Relaxed point defects in Ag2AlBO4 (I-4)

Each is one defect in a periodic cell, named by the atoms that it adds and removes. Nearby atoms may have rearranged, and its site needn't be the most stable one. Unless it was free, the lattice is the bulk crystal's, which may come from another functional.

O in place of one Ag atom (Ag15Al8B8O33, charge -3), loosely relaxed in r2SCAN:
64
Lattice="-9.6741 0 0 0 -9.6741 0 -4.837 -4.837 7.4273" pbc="T T T"
Al -7.266 -7.222 0.023
Ag -4.76 -9.688 0.083
Ag -9.667 -4.83 0.058
Al -1.925 -7.4 0.51
O -7.69 -8.657 0.859
O -1.911 -5.677 0.902
O -7.783 -3.786 0.986
O -3.071 -3.636 1.011
O -6.751 -1.169 1.022
O -1.965 -1.121 0.999
O -6.695 -5.939 1.085
O -2.974 -8.655 1.326
O -10.217 -7.747 1.7
Ag -4.788 -7.249 1.75
B -7.283 -9.677 1.777
B -2.437 -4.721 1.81
Ag -4.951 -2.502 1.822
B -7.261 -4.828 1.906
B -2.562 -9.879 2.027
Ag -9.69 -2.286 1.95
O -8.484 -10.076 2.562
O -3.747 -10.467 2.682
O -6.253 -9.173 2.726
O -3.469 -5.308 2.712
O -6.168 -4.252 2.742
O -11.003 -4.142 2.687
O -8.318 -5.32 2.766
Al -9.746 -8.848 2.948
O -11.281 -9.682 3.109
Ag -2.445 -7.266 3.622
Ag -7.212 -7.218 3.642
Ag -7.401 -11.999 3.726
Al -4.937 -9.732 3.74
Al -9.691 -4.791 3.688
Al -4.806 -4.792 3.718
Ag -11.772 -11.994 3.973
O -9.214 -8.137 4.493
O -4.327 -8.362 4.663
O -5.352 -6.148 4.694
O -10.359 -6.048 4.723
O -4.236 -3.443 4.688
O -5.488 -11.013 4.8
O -9.095 -3.541 4.796
O -9.852 -10.93 5.176
Ag -7.62 -9.855 5.511
Ag -11.882 -9.695 5.456
B -4.873 -7.29 5.53
B -9.729 -7.171 5.463
B -4.822 -12.082 5.595
Ag -12.109 -4.769 5.629
Ag -7.23 -4.715 5.615
B -9.487 -12.137 5.849
O -5.999 -7.815 6.333
O -8.621 -6.661 6.321
O -13.373 -11.476 6.379
O -10.764 -7.777 6.355
O -13.468 -6.784 6.421
O -5.819 -12.698 6.463
O -10.702 -12.694 6.563
O -8.378 -11.918 6.782
Al -7.31 -7.24 7.348
Ag -9.628 -9.763 7.378
Al -12.102 -7.302 7.389
Ag -14.49 -4.893 7.407

O in place of one Ag atom (Ag15Al8B8O33, charge -2, atomic moments summing to 0.9 μB), loosely relaxed in r2SCAN:
64
Lattice="-9.6741 0 0 0 -9.6741 0 -4.837 -4.837 7.4273" pbc="T T T"
Al -7.286 -7.281 0.029
Al -7.271 -2.533 0.026
Ag -4.841 -9.668 0.058
Ag -9.672 -4.752 0.067
O -7.689 -8.804 0.731
Al -1.466 -7.354 0.759
O -1.956 -5.695 0.877
O -7.758 -3.907 0.982
O -1.936 -1.034 1.01
O -6.651 -6.059 1.128
O -3.012 -3.604 1.09
O -6.752 -1.275 1.126
O -2.804 -8.472 1.166
Ag -4.643 -7.201 1.55
B -7.311 -9.735 1.771
B -2.425 -4.731 1.839
B -2.547 -9.716 1.95
O -9.886 -7.608 1.914
B -7.215 -4.904 1.926
Ag -4.898 -2.5 1.883
Ag -9.713 -2.317 2.107
O -3.805 -10.237 2.501
O -8.52 -10.111 2.559
O -6.329 -9.146 2.703
O -3.45 -5.315 2.746
O -6.119 -4.288 2.72
O -10.955 -4.221 2.695
O -8.24 -5.375 2.821
O -11.347 -9.469 3.082
Al -9.691 -8.875 3.084
Al -4.977 -9.667 3.679
Ag -7.188 -7.238 3.682
Ag -2.514 -7.241 3.743
Al -9.66 -4.922 3.686
Ag -12.068 -12.04 3.797
Ag -7.36 -12.033 3.771
Al -4.803 -4.811 3.75
O -10.224 -11.191 4.671
O -5.428 -10.998 4.741
O -9.157 -8.276 4.667
O -4.394 -8.337 4.659
O -10.324 -6.169 4.733
O -4.254 -3.444 4.725
O -5.361 -6.107 4.788
O -9.113 -3.647 4.791
Ag -11.956 -9.711 5.43
B -9.704 -7.237 5.549
B -9.725 -12.195 5.568
B -4.797 -12.03 5.607
Ag -7.423 -9.765 5.596
B -4.887 -7.281 5.565
Ag -12.12 -4.896 5.654
Ag -7.232 -4.604 5.742
O -8.731 -11.487 6.337
O -10.791 -12.736 6.441
O -13.352 -11.434 6.387
O -10.761 -7.84 6.424
O -6.01 -7.802 6.386
O -8.64 -6.66 6.41
O -5.792 -12.578 6.532
O -13.446 -6.843 6.452
Ag -9.678 -9.683 7.358
Al -7.299 -7.198 7.412
Ag -4.844 -4.959 7.409

O in place of one Al atom (Ag16Al7B8O33, charge +1, atomic moments summing to 1.9 μB), loosely relaxed in r2SCAN:
64
Lattice="-9.6741 0 0 0 -9.6741 0 -4.837 -4.837 7.4273" pbc="T T T"
Ag -9.664 -0.081 0.093
Al -7.326 -7.22 0.176
Al -2.261 -7.233 0.173
O -2.056 -1.008 0.74
O -6.555 -0.957 0.779
O -2.938 -3.796 0.885
O -7.664 -3.675 0.978
O -7.917 -8.605 1.088
O -1.657 -5.881 1.12
O -6.761 -5.908 1.18
O -2.815 -8.46 1.309
Ag -9.468 -2.467 1.686
B -2.556 -9.8 1.761
B -7.157 -9.686 1.772
Ag -4.866 -2.47 1.837
Ag -4.835 -7.212 1.895
B -2.326 -4.781 1.865
B -7.215 -4.735 1.929
Ag -9.653 -7.304 2.136
O -8.069 -10.507 2.532
O -3.662 -10.345 2.566
O -11.073 -9.625 2.745
O -6.161 -9.093 2.662
O -3.4 -5.326 2.702
O -6.066 -4.192 2.735
O -11.007 -4.055 2.685
O -8.309 -5.066 2.871
O -10.669 -10.912 3.1
Al -4.905 -9.728 3.702
Ag -12.004 -7.275 3.683
Ag -7.177 -7.155 3.724
Al -4.744 -4.833 3.709
Al -9.715 -4.58 3.794
Ag -7.221 -12.194 3.938
Ag -2.574 -12.101 3.872
Ag -8.899 -10.066 4.341
O -9.17 -7.974 4.329
O -4.226 -8.378 4.627
O -5.367 -11.058 4.747
O -5.288 -6.198 4.658
O -10.283 -5.938 4.784
O -4.228 -3.531 4.796
O -9.357 -3.157 4.819
B -9.634 -7.12 5.423
Ag -12.237 -9.615 5.455
B -4.749 -7.274 5.523
B -4.829 -12.094 5.632
Ag -7.174 -4.819 5.588
O -10.357 -10.692 5.704
Ag -12.109 -4.769 5.698
B -9.753 -12.06 6.004
O -8.494 -6.677 6.243
O -10.592 -7.819 6.341
O -13.301 -6.746 6.329
O -5.799 -7.807 6.383
O -5.915 -12.687 6.46
O -13.432 -11.559 6.494
O -10.752 -12.753 6.781
O -8.574 -11.644 6.777
Ag -9.392 -9.588 7.231
Ag -4.792 -9.64 7.347
Al -7.206 -7.311 7.267
Al -11.945 -7.238 7.329
Ag -9.475 -4.885 7.381

O in place of one Al atom (Ag16Al7B8O33, charge +3), loosely relaxed in r2SCAN:
64
Lattice="-9.6741 0 0 0 -9.6741 0 -4.837 -4.837 7.4273" pbc="T T T"
Ag -9.723 -9.663 0.149
Ag -4.888 -9.621 0.073
Al -7.338 -2.423 0.074
Al -2.425 -2.407 0.094
O -3.083 -8.645 0.947
O -6.737 -5.851 0.873
O -7.805 -8.561 1.003
O -1.955 -5.937 0.961
O -3.052 -3.762 1.036
O -6.693 -1.074 1.034
O -7.925 -3.723 1.074
O -1.878 -1.066 1.09
Ag -4.829 -7.155 1.75
B -7.11 -9.565 1.784
B -7.337 -4.864 1.795
B -2.532 -9.671 1.889
B -2.476 -4.855 1.857
Ag -4.855 -2.417 1.938
Ag -9.886 -7.413 1.956
Ag -9.765 -2.296 2.139
O -6.056 -9.001 2.61
O -8.441 -5.551 2.581
O -11.253 -8.939 2.723
O -3.562 -5.416 2.72
O -6.297 -4.375 2.729
O -11.068 -4.34 2.726
O -3.549 -10.267 2.767
O -8.139 -10.249 2.752
O -8.945 -9.313 3.538
Ag -7.064 -7.083 3.517
Al -9.7 -4.931 3.659
Al -4.911 -4.844 3.708
Ag -7.265 -2.486 3.722
Al -4.851 -9.63 3.775
Ag -2.609 -7.165 3.792
Ag -12.151 -12.217 3.956
O -8.227 -8.64 4.419
O -10.266 -11.34 4.49
O -4.387 -3.418 4.595
O -5.527 -10.959 4.726
O -10.196 -6.289 4.7
O -4.329 -8.293 4.787
O -5.421 -6.118 4.82
O -9.093 -3.685 4.759
Ag -11.247 -9.483 4.865
B -9.708 -12.241 5.519
B -4.932 -12.068 5.538
B -4.868 -7.235 5.648
Ag -12.248 -4.854 5.644
Ag -7.259 -4.864 5.567
Ag -7.152 -9.747 5.925
B -9.816 -6.917 5.862
O -10.834 -12.737 6.373
O -5.981 -12.676 6.391
O -13.499 -11.551 6.35
O -8.691 -11.588 6.372
O -8.586 -6.707 6.446
O -5.925 -7.798 6.53
O -10.763 -7.742 6.487
O -13.451 -6.641 6.477
Ag -9.701 -9.686 7.314
Al -12.156 -12.055 7.358
Al -7.329 -12.142 7.389
Ag -14.445 -9.734 7.412

O in place of one Al atom (Ag16Al7B8O33, charge -1, atomic moments summing to 1.9 μB), loosely relaxed in r2SCAN:
64
Lattice="-9.6741 0 0 0 -9.6741 0 -4.837 -4.837 7.4273" pbc="T T T"
Al -2.347 -7.173 0.022
Ag -9.636 -9.63 0.124
Ag -4.895 -4.757 0.075
O -1.995 -1.049 0.704
O -2.928 -3.789 0.869
O -6.602 -1.027 0.892
O -7.802 -8.567 1.033
O -1.707 -5.891 1.045
O -7.707 -3.688 1.035
O -2.845 -8.474 1.102
O -6.76 -5.914 1.202
B -2.522 -9.771 1.665
B -7.153 -9.66 1.819
B -2.327 -4.765 1.805
Ag -9.491 -2.336 1.803
Ag -4.78 -7.205 1.92
Ag -4.795 -2.491 1.867
Ag -9.549 -7.269 1.988
B -7.232 -4.758 1.966
O -3.598 -10.3 2.517
O -8.109 -10.386 2.645
O -11.054 -9.447 2.615
O -10.984 -4.089 2.629
O -6.106 -9.093 2.679
O -3.401 -5.32 2.685
O -6.082 -4.2 2.776
O -8.308 -5.121 2.907
O -10.608 -10.627 3.204
Ag -11.925 -7.262 3.539
Al -4.82 -9.709 3.686
Ag -7.221 -7.29 3.727
Al -4.729 -4.832 3.719
Al -9.744 -4.604 3.769
Ag -7.244 -12.12 3.901
Ag -12.142 -12.025 3.95
O -9.388 -7.981 4.287
O -4.169 -8.327 4.592
O -5.26 -11.043 4.716
O -5.302 -6.19 4.659
Ag -8.627 -9.885 4.784
O -10.329 -5.905 4.805
O -4.187 -3.549 4.802
O -9.425 -3.239 4.821
Ag -12.084 -9.465 5.356
B -9.719 -7.135 5.394
B -4.756 -7.269 5.512
Ag -7.219 -4.833 5.492
B -4.809 -12.104 5.628
Ag -12.103 -4.748 5.76
O -10.934 -11.215 5.906
B -9.798 -12.172 6.032
O -8.486 -6.793 6.171
O -5.996 -12.678 6.334
O -5.819 -7.872 6.308
O -10.69 -7.742 6.347
O -13.371 -6.733 6.388
O -8.578 -11.465 6.516
O -13.506 -11.641 6.597
O -10.429 -12.987 7.092
Al -7.198 -7.361 7.23
Ag -14.394 -9.646 7.333
Al -11.96 -12.01 7.418
Al -12.017 -7.239 7.383
Ag -9.42 -5.173 7.365

O in place of one Al atom (Ag16Al7B8O33, charge -3), loosely relaxed in r2SCAN:
64
Lattice="-9.6741 0 0 0 -9.6741 0 -4.837 -4.837 7.4273" pbc="T T T"
Ag -9.645 -9.655 0.136
Ag -4.932 -4.747 0.102
O -1.977 -1.076 0.745
O -2.916 -3.794 0.871
O -6.58 -1.067 0.867
O -7.776 -8.604 0.954
O -2.882 -8.496 0.978
O -1.713 -5.903 0.997
O -7.662 -3.742 1.03
O -6.769 -5.975 1.261
B -2.508 -9.723 1.67
B -7.178 -9.719 1.786
B -2.309 -4.792 1.778
Ag -4.755 -7.246 1.914
Ag -4.789 -2.477 1.879
Ag -9.655 -2.229 1.932
Ag -9.523 -7.353 1.979
B -7.21 -4.777 1.984
O -3.616 -10.246 2.482
O -11.093 -9.27 2.543
O -8.176 -10.349 2.574
O -10.938 -4.157 2.589
O -6.12 -9.129 2.66
O -3.381 -5.338 2.681
O -6.041 -4.22 2.772
O -8.269 -5.103 2.962
O -10.748 -10.348 3.48
Ag -11.899 -7.254 3.545
Al -4.822 -9.712 3.665
Ag -7.223 -7.379 3.735
Al -4.705 -4.848 3.727
Ag -12.125 -12.083 3.85
Ag -7.267 -12.039 3.799
Al -9.73 -4.594 3.782
O -9.394 -7.917 4.269
O -4.195 -8.34 4.589
O -5.23 -11.057 4.692
O -5.295 -6.199 4.662
Ag -8.671 -9.881 4.845
O -10.333 -5.852 4.848
O -4.177 -3.569 4.812
O -9.441 -3.237 4.846
Ag -12.05 -9.464 5.322
B -9.711 -7.108 5.378
Ag -7.246 -4.799 5.442
B -4.752 -7.286 5.513
B -4.797 -12.112 5.617
Ag -12.09 -4.73 5.811
O -10.97 -11.264 5.971
B -9.817 -12.175 6.07
O -8.447 -6.794 6.142
O -6.003 -12.68 6.293
O -5.813 -7.877 6.321
O -10.674 -7.728 6.347
O -13.356 -6.766 6.375
O -8.591 -11.442 6.518
O -13.525 -11.647 6.613
O -10.38 -12.998 7.15
Al -7.193 -7.355 7.234
Al -11.942 -12.022 7.407
Al -7.189 -12.01 7.4
Ag -14.344 -9.631 7.365
Al -12.017 -7.271 7.392
Ag -9.384 -5.219 7.384

O in place of one Al atom (Ag16Al7B8O33, charge +2, atomic moments summing to 1 μB), loosely relaxed in r2SCAN:
64
Lattice="-9.6741 0 0 0 -9.6741 0 -4.837 -4.837 7.4273" pbc="T T T"
Ag -9.67 -0.086 0.106
Al -7.321 -7.22 0.185
Al -2.255 -7.216 0.174
O -2.096 -0.969 0.694
O -6.549 -0.967 0.797
O -2.945 -3.777 0.881
O -7.712 -3.675 0.998
O -7.916 -8.613 1.091
O -1.641 -5.845 1.096
O -6.752 -5.898 1.181
O -2.787 -8.421 1.35
B -2.559 -9.784 1.748
B -7.162 -9.686 1.778
B -2.315 -4.751 1.846
Ag -9.402 -2.464 1.78
Ag -4.843 -7.22 1.881
B -7.219 -4.746 1.948
Ag -4.852 -2.458 1.857
Ag -9.658 -7.304 2.102
O -8.072 -10.523 2.544
O -3.656 -10.324 2.563
O -11.033 -9.676 2.71
O -6.189 -9.085 2.696
O -3.366 -5.297 2.709
O -6.068 -4.177 2.736
O -10.974 -4.009 2.66
O -8.291 -5.106 2.901
O -10.681 -10.971 3.045
Ag -12.018 -7.267 3.636
Al -4.902 -9.726 3.705
Al -4.733 -4.824 3.696
Ag -7.201 -7.178 3.829
Al -9.714 -4.597 3.795
Ag -2.559 -12.092 3.909
Ag -7.213 -12.198 3.985
O -9.195 -7.983 4.303
Ag -8.877 -10.058 4.369
O -4.206 -8.386 4.641
O -5.285 -6.216 4.62
O -5.361 -11.059 4.75
O -10.317 -5.957 4.764
O -4.21 -3.527 4.801
O -9.347 -3.18 4.829
Ag -12.207 -9.605 5.418
B -9.666 -7.128 5.411
B -4.744 -7.269 5.519
B -4.825 -12.095 5.64
Ag -7.169 -4.808 5.604
O -10.369 -10.715 5.695
Ag -12.107 -4.777 5.709
B -9.75 -12.074 6.01
O -8.512 -6.689 6.209
O -10.615 -7.829 6.329
O -13.318 -6.733 6.341
O -5.815 -7.801 6.363
O -5.91 -12.687 6.461
O -13.432 -11.551 6.507
O -10.744 -12.766 6.796
O -8.575 -11.646 6.776
Ag -9.407 -9.596 7.238
Ag -4.818 -9.638 7.245
Al -7.222 -7.3 7.258
Al -11.958 -7.242 7.334
Ag -9.486 -4.902 7.358

O in place of one Al atom (Ag16Al7B8O33, charge -2, atomic moments summing to 0.9 μB), loosely relaxed in r2SCAN:
64
Lattice="-9.6741 0 0 0 -9.6741 0 -4.837 -4.837 7.4273" pbc="T T T"
Al -2.351 -7.176 0.013
Ag -9.634 -9.648 0.111
Ag -4.924 -4.747 0.134
O -1.97 -1.06 0.717
O -2.905 -3.786 0.851
O -6.612 -1.048 0.858
O -7.794 -8.584 0.989
O -1.698 -5.895 1.021
O -2.847 -8.478 1.079
O -7.737 -3.692 1.054
O -6.799 -5.928 1.227
B -2.512 -9.763 1.666
B -7.171 -9.699 1.789
B -2.298 -4.762 1.776
Ag -4.81 -2.472 1.849
Ag -4.783 -7.219 1.912
Ag -9.548 -7.343 2.012
B -7.241 -4.757 1.986
Ag -9.48 -2.246 1.952
O -3.595 -10.292 2.5
O -8.144 -10.328 2.638
O -11.055 -9.399 2.59
O -10.928 -4.095 2.577
O -6.104 -9.126 2.651
O -3.371 -5.302 2.679
O -6.059 -4.201 2.755
O -8.28 -5.1 2.969
O -10.642 -10.547 3.294
Ag -11.925 -7.241 3.545
Al -4.818 -9.726 3.667
Ag -7.235 -7.36 3.73
Al -4.719 -4.84 3.705
Al -9.746 -4.593 3.784
Ag -12.165 -12.098 3.909
Ag -7.251 -12.066 3.873
O -9.398 -7.965 4.291
O -4.165 -8.354 4.58
O -5.29 -6.217 4.616
O -5.249 -11.059 4.7
O -10.346 -5.877 4.822
O -4.211 -3.58 4.823
O -9.464 -3.217 4.83
Ag -8.566 -9.851 4.929
Ag -12.022 -9.475 5.291
B -9.721 -7.123 5.382
Ag -7.231 -4.818 5.445
B -4.752 -7.285 5.49
B -4.817 -12.12 5.624
Ag -12.095 -4.732 5.798
O -10.964 -11.222 5.957
B -9.821 -12.162 6.054
O -8.473 -6.779 6.154
O -6.02 -12.684 6.314
O -5.82 -7.875 6.287
O -10.689 -7.738 6.35
O -13.37 -6.754 6.363
O -8.589 -11.461 6.536
O -13.533 -11.655 6.605
O -10.413 -12.978 7.127
Al -7.191 -7.35 7.216
Ag -14.371 -9.644 7.309
Al -11.966 -12.008 7.41
Al -12.031 -7.259 7.379
Ag -9.396 -5.18 7.37

O in place of one B atom (Ag16Al8B7O33, charge +1), relaxed in r2SCAN:
64
Lattice="-9.6741 0 0 0 -9.6741 0 -4.837 -4.837 7.4273" pbc="T T T"
Al -2.493 -7.282 0.01
Al -7.269 -7.216 0.003
Ag -9.648 -9.688 0.059
Al -7.264 -2.38 0.187
O -6.639 -5.823 0.916
O -2.906 -3.773 0.86
O -3.035 -8.654 0.978
O -1.869 -5.959 0.975
O -6.771 -0.896 1.033
O -7.889 -8.441 1.102
O -7.875 -3.725 1.146
O -1.826 -1.108 1.084
Ag -4.946 -7.344 1.725
B -2.378 -4.806 1.749
Ag -9.697 -7.219 1.818
B -2.477 -9.729 1.867
B -7.332 -9.545 1.913
B -7.222 -4.842 1.899
Ag -9.683 -2.366 1.864
Ag -4.718 -2.554 1.96
O -3.606 -10.286 2.646
O -10.931 -4.265 2.586
O -8.423 -10.18 2.701
O -3.445 -5.318 2.669
O -6.143 -4.307 2.734
O -11.128 -9.157 2.806
O -6.282 -8.993 2.826
O -8.247 -5.474 2.779
Ag -2.658 -7.283 3.332
Al -9.574 -4.686 3.607
Ag -7.266 -2.404 3.647
Al -4.884 -9.673 3.678
Al -4.805 -4.882 3.703
Ag -2.458 -2.506 3.71
Al -9.749 -9.751 3.765
Ag -7.411 -7.359 4.206
O -10.475 -7.064 4.294
O -5.27 -6.289 4.641
O -10.368 -11.094 4.746
O -5.395 -11.016 4.693
O -4.186 -8.427 4.715
O -4.334 -3.532 4.741
O -10.337 -5.82 4.822
O -9.104 -3.457 4.75
O -9.008 -8.718 5.012
Ag -7.167 -9.838 5.534
Ag -12.154 -9.67 5.514
B -9.752 -12.147 5.617
B -4.854 -12.091 5.566
B -4.697 -7.303 5.559
Ag -7.012 -4.67 5.609
Ag -12.216 -4.761 5.685
O -8.108 -6.425 6.167
O -5.966 -12.587 6.42
O -13.444 -11.557 6.408
O -13.246 -6.74 6.354
O -10.781 -12.758 6.49
O -8.731 -11.502 6.52
O -5.725 -7.816 6.477
Ag -9.783 -9.57 6.985
O -10.464 -7.647 7.152
Ag -9.678 -5.538 7.269
Ag -14.464 -9.711 7.414
Al -7.11 -7.234 7.382

O in place of one B atom (Ag16Al8B7O33, charge +3), loosely relaxed in r2SCAN:
64
Lattice="-9.6741 0 0 0 -9.6741 0 -4.837 -4.837 7.4273" pbc="T T T"
Al -7.269 -7.307 0.041
Ag -9.59 -9.723 0.118
Al -7.273 -2.435 0.247
O -3.075 -8.721 0.895
O -1.908 -5.93 0.941
O -2.949 -3.715 0.882
O -6.734 -5.894 0.955
O -7.857 -8.578 1.134
O -1.773 -1.135 1.066
O -7.982 -3.778 1.156
O -6.734 -1.039 1.235
Ag -4.71 -2.176 1.469
Ag -9.714 -7.201 1.742
B -2.479 -9.752 1.803
Ag -4.984 -7.258 1.776
B -2.433 -4.798 1.764
B -7.303 -4.905 1.909
B -7.274 -9.592 2.043
Ag -9.665 -2.354 1.974
O -3.606 -10.373 2.605
O -3.532 -5.32 2.592
O -11.021 -4.288 2.626
O -11.199 -9.121 2.715
O -6.244 -4.333 2.741
O -8.342 -5.547 2.768
O -6.202 -8.973 2.869
O -8.34 -10.127 2.95
Ag -2.667 -7.234 3.285
Al -9.655 -4.761 3.61
Al -9.86 -9.696 3.688
Al -4.818 -9.687 3.728
Al -4.846 -4.855 3.654
Ag -7.215 -2.472 3.692
Ag -2.456 -2.5 3.74
Ag -7.243 -7.304 4.184
O -9.393 -8.1 4.457
O -5.186 -6.293 4.647
O -5.391 -11 4.743
O -4.065 -8.437 4.72
O -4.344 -3.513 4.69
O -9.202 -3.44 4.664
O -10.362 -10.966 4.812
O -10.562 -7.277 4.781
O -10.236 -5.932 4.918
B -9.755 -12.112 5.573
B -4.849 -12.104 5.57
Ag -7.255 -9.776 5.57
B -4.611 -7.322 5.555
Ag -12.263 -4.791 5.62
Ag -6.906 -4.713 5.618
Ag -12.112 -9.666 5.682
O -8.018 -6.482 6.146
O -5.956 -12.627 6.427
O -13.439 -11.628 6.443
O -8.676 -11.524 6.438
O -5.681 -7.889 6.429
O -13.212 -6.757 6.405
O -10.762 -12.749 6.473
Ag -9.471 -5.022 6.938
Ag -9.672 -9.725 7.194
O -10.48 -7.83 7.236
Al -7.333 -12.138 7.418
Ag -14.455 -9.74 7.379
Al -7.017 -7.26 7.369

O in place of one B atom (Ag16Al8B7O33, charge -1), loosely relaxed in r2SCAN:
64
Lattice="-9.6741 0 0 0 -9.6741 0 -4.837 -4.837 7.4273" pbc="T T T"
Al -7.336 -7.21 0.033
Al -7.255 -2.454 0.32
O -2.793 -3.713 0.791
O -3 -8.654 0.938
O -1.89 -5.948 0.932
O -6.836 -5.842 1.002
O -7.881 -8.493 1.119
O -1.75 -1.086 1.051
O -6.796 -0.955 1.115
O -8.028 -3.703 1.313
Ag -4.999 -7.247 1.65
B -2.409 -4.776 1.708
B -2.438 -9.701 1.821
Ag -9.761 -7.247 1.814
Ag -4.669 -2.496 1.843
Ag -9.756 -2.359 1.936
B -7.275 -9.565 1.966
B -7.35 -4.875 1.99
O -3.585 -5.222 2.482
O -3.542 -10.292 2.629
O -11.032 -4.292 2.635
O -11.116 -9.121 2.721
O -6.154 -9.002 2.778
O -8.377 -5.523 2.822
O -8.303 -10.124 2.891
O -6.271 -4.366 2.851
Ag -2.816 -7.261 3.287
Al -9.799 -9.721 3.674
Al -4.801 -9.685 3.689
Al -9.729 -4.847 3.664
Al -4.806 -4.847 3.673
Ag -2.44 -2.457 3.723
Ag -7.3 -2.43 3.715
Ag -7.147 -7.184 4.001
O -10.659 -6.267 4.275
O -9.23 -8.171 4.379
O -10.3 -11.021 4.739
O -5.403 -11.018 4.664
O -5.046 -6.261 4.667
O -9.282 -3.555 4.733
O -4.287 -3.51 4.702
O -4.105 -8.486 4.777
O -10.239 -7.423 5.083
B -4.839 -12.081 5.53
B -9.766 -12.151 5.584
Ag -7.183 -9.607 5.562
B -4.593 -7.314 5.58
Ag -7.07 -4.667 5.56
Ag -12.106 -4.835 5.684
Ag -11.961 -9.476 5.799
O -8.14 -6.396 6.19
O -5.928 -12.619 6.384
O -8.632 -11.601 6.393
O -13.454 -11.54 6.383
O -5.687 -7.789 6.441
O -13.167 -6.797 6.428
O -10.826 -12.653 6.492
Ag -9.527 -9.767 7.155
Al -7.088 -7.154 7.311
Ag -9.732 -5.28 7.254
Al -7.286 -12.143 7.396
Ag -14.467 -9.713 7.413
O -10.586 -7.989 7.384
Ag -14.425 -4.875 7.419

O in place of one B atom (Ag16Al8B7O33, charge -3), loosely relaxed in r2SCAN:
64
Lattice="-9.6741 0 0 0 -9.6741 0 -4.837 -4.837 7.4273" pbc="T T T"
Al -2.383 -7.277 0.005
O -5.626 -3.311 0.457
O -2.736 -3.7 0.833
O -6.773 -0.871 0.77
O -7.927 -8.477 1.037
O -6.923 -5.881 1.035
O -1.857 -5.925 0.984
O -2.777 -8.605 1.061
O -7.996 -3.698 1.083
O -1.706 -1.118 1.124
B -7.262 -9.621 1.746
Ag -5.016 -7.198 1.669
B -2.447 -4.776 1.739
Ag -4.524 -2.228 1.834
B -2.275 -9.69 1.907
B -7.454 -4.839 1.896
Ag -9.737 -2.561 1.874
Ag -9.731 -7.33 2.03
O -3.694 -5.256 2.409
O -8.283 -10.311 2.57
O -6.13 -9.079 2.593
O -3.416 -10.209 2.737
O -8.612 -5.428 2.708
O -10.911 -9.183 2.83
O -11.167 -4.337 2.78
O -6.458 -4.409 2.892
Ag -2.728 -7.253 3.324
Ag -7.28 -2.424 3.549
Al -4.822 -9.631 3.628
Al -4.917 -4.846 3.585
Al -9.52 -9.826 3.716
Ag -12.07 -12.109 3.757
Al -9.881 -4.952 3.812
Ag -7.449 -7.127 4.008
O -5.374 -11.004 4.582
O -5.19 -6.269 4.57
O -10.918 -6.169 4.646
O -4.375 -3.509 4.613
O -10.181 -11.167 4.672
O -4.163 -8.441 4.731
O -8.787 -8.719 4.769
O -9.259 -3.692 4.832
B -4.828 -12.053 5.463
Ag -7.026 -9.733 5.493
Ag -11.794 -9.388 5.526
B -4.697 -7.281 5.533
Ag -7.045 -4.605 5.529
B -9.716 -12.222 5.613
Ag -12.31 -4.677 5.681
O -10.743 -7.133 5.822
O -13.394 -11.507 6.247
O -8.14 -6.281 6.277
O -5.881 -12.537 6.381
O -5.785 -7.786 6.371
O -13.336 -6.744 6.404
O -10.817 -12.619 6.522
O -8.611 -11.699 6.455
Ag -9.455 -9.724 7.032
Al -7.107 -7.143 7.331
Ag -9.643 -5.041 7.276
Al -12.197 -12.017 7.417
Ag -4.819 -9.706 7.357
Al -11.898 -7.271 7.4
Ag -14.474 -4.911 7.408

O in place of one B atom (Ag16Al8B7O33, charge +2, atomic moments summing to 1 μB), loosely relaxed in r2SCAN:
64
Lattice="-9.6741 0 0 0 -9.6741 0 -4.837 -4.837 7.4273" pbc="T T T"
Al -7.268 -7.224 0.003
Al -2.49 -7.248 0.029
Ag -9.639 -9.687 0.058
Al -7.261 -2.377 0.185
O -6.636 -5.822 0.908
O -2.918 -3.765 0.873
O -3.026 -8.64 0.972
O -1.851 -5.932 0.991
O -1.83 -1.094 1.048
O -6.759 -0.903 1.044
O -7.898 -8.45 1.096
O -7.882 -3.731 1.129
Ag -4.944 -7.327 1.736
Ag -9.699 -7.219 1.821
B -2.384 -4.794 1.772
Ag -9.679 -2.369 1.846
B -2.476 -9.722 1.852
B -7.333 -9.548 1.909
B -7.23 -4.846 1.892
Ag -4.702 -2.568 1.926
O -3.609 -10.286 2.628
O -10.956 -4.233 2.627
O -8.42 -10.185 2.705
O -3.455 -5.325 2.676
O -6.159 -4.307 2.736
O -11.128 -9.165 2.806
O -6.291 -8.975 2.824
O -8.26 -5.48 2.768
Ag -2.638 -7.283 3.333
Al -9.572 -4.682 3.611
Ag -7.25 -2.406 3.609
Al -4.883 -9.659 3.666
Al -4.821 -4.883 3.707
Ag -2.458 -2.465 3.708
Al -9.748 -9.762 3.764
Ag -7.402 -7.41 4.193
O -10.483 -7.073 4.333
O -10.363 -11.121 4.743
O -5.385 -11.001 4.689
O -4.19 -8.399 4.697
O -5.313 -6.266 4.684
O -4.34 -3.523 4.727
O -10.335 -5.825 4.828
O -9.065 -3.479 4.787
O -9.004 -8.752 5.044
Ag -7.162 -9.881 5.501
Ag -12.174 -9.678 5.493
B -9.742 -12.165 5.637
B -4.852 -12.087 5.551
B -4.699 -7.293 5.57
Ag -12.218 -4.753 5.669
Ag -7.044 -4.658 5.714
O -8.077 -6.441 6.106
O -13.239 -6.728 6.349
O -5.984 -12.579 6.399
O -13.447 -11.565 6.406
O -10.777 -12.774 6.494
O -8.742 -11.491 6.539
O -5.705 -7.832 6.497
Ag -9.809 -9.583 6.979
O -10.45 -7.659 7.172
Ag -9.669 -5.507 7.252
Ag -14.454 -9.719 7.397
Al -7.105 -7.25 7.373
